Relaxed crystal structures

NbS2 (R3m), relaxed in vdW-DF3-opt2:
{"group": "R3m", "cell": {"a": 3.319, "c": 18.006}, "sites": [["Nb", "3a", 0, 0, 0], ["S", "3a", 0, 0, 0.2464], ["S", "3a", 0, 0, 0.4207]]}

YS2 (P4/nmm), relaxed in vdW-DF3-opt2:
{"group": "P4/nmm", "origin": 2, "cell": {"a": 3.84, "c": 7.895}, "sites": [["Y", "2c", 0.25, 0.25, 0.2739], ["S", "2a", 0.75, 0.25, 0], ["S", "2c", 0.25, 0.25, 0.632]]}

LuS2 (P4/nmm), relaxed in vdW-DF3-opt2:
{"group": "P4/nmm", "origin": 2, "cell": {"a": 3.781, "c": 7.753}, "sites": [["Lu", "2c", 0.25, 0.25, 0.2728], ["S", "2a", 0.75, 0.25, 0], ["S", "2c", 0.25, 0.25, 0.6305]]}

LuS2 (P21/c), relaxed in vdW-DF3-opt2:
{"group": "P2_1/c", "cell": {"a": 7.729, "b": 3.794, "c": 7.674, "beta": 90.02}, "sites": [["Lu", "4e", 0.2259, 0.2159, 0.1288], ["S", "4e", 0.1297, 0.7407, 0.3749], ["S", "4e", 0.4971, 0.6732, 0.1148]]}

LuS2 (P4/nmm), relaxed in r2SCAN+rVV10:
{"group": "P4/nmm", "origin": 2, "cell": {"a": 3.789, "c": 7.77}, "sites": [["Lu", "2c", 0.25, 0.25, 0.2733], ["S", "2a", 0.75, 0.25, 0], ["S", "2c", 0.25, 0.25, 0.6307]]}

CuS2 (Pnnm), relaxed in vdW-DF3-opt2:
{"group": "Pnnm", "cell": {"a": 4.719, "b": 5.788, "c": 3.585}, "sites": [["Cu", "2a", 0, 0, 0], ["S", "4g", 0.1734, 0.3937, 0]]}

ThS2 (P4/nmm), relaxed in vdW-DF3-opt2:
{"group": "P4/nmm", "origin": 2, "cell": {"a": 4.31, "c": 7.286}, "sites": [["Th", "2c", 0.25, 0.25, 0.2442], ["S", "2a", 0.75, 0.25, 0], ["S", "2c", 0.25, 0.25, 0.6336]]}

LuS2 (Pnma), relaxed in vdW-DF3-opt2:
{"group": "Pnma", "cell": {"a": 7.631, "b": 15.476, "c": 3.826}, "sites": [["Lu", "8d", 0.1283, 0.1122, 0.2211], ["S", "8d", 0.3748, 0.0646, 0.7425], ["S", "4c", 0.1073, 0.25, 0.6749], ["S", "4c", 0.8832, 0.25, 0.3377]]}

LuS2 (C2/m), relaxed in vdW-DF3-opt2:
{"group": "C2/m", "cell": {"a": 13.751, "b": 3.883, "c": 5.238, "beta": 100.33}, "sites": [["Lu", "4i", 0.3314, 0, 0.7879], ["S", "4i", 0.6926, 0, 0.7232], ["S", "4i", 0.9688, 0, 0.7976]]}
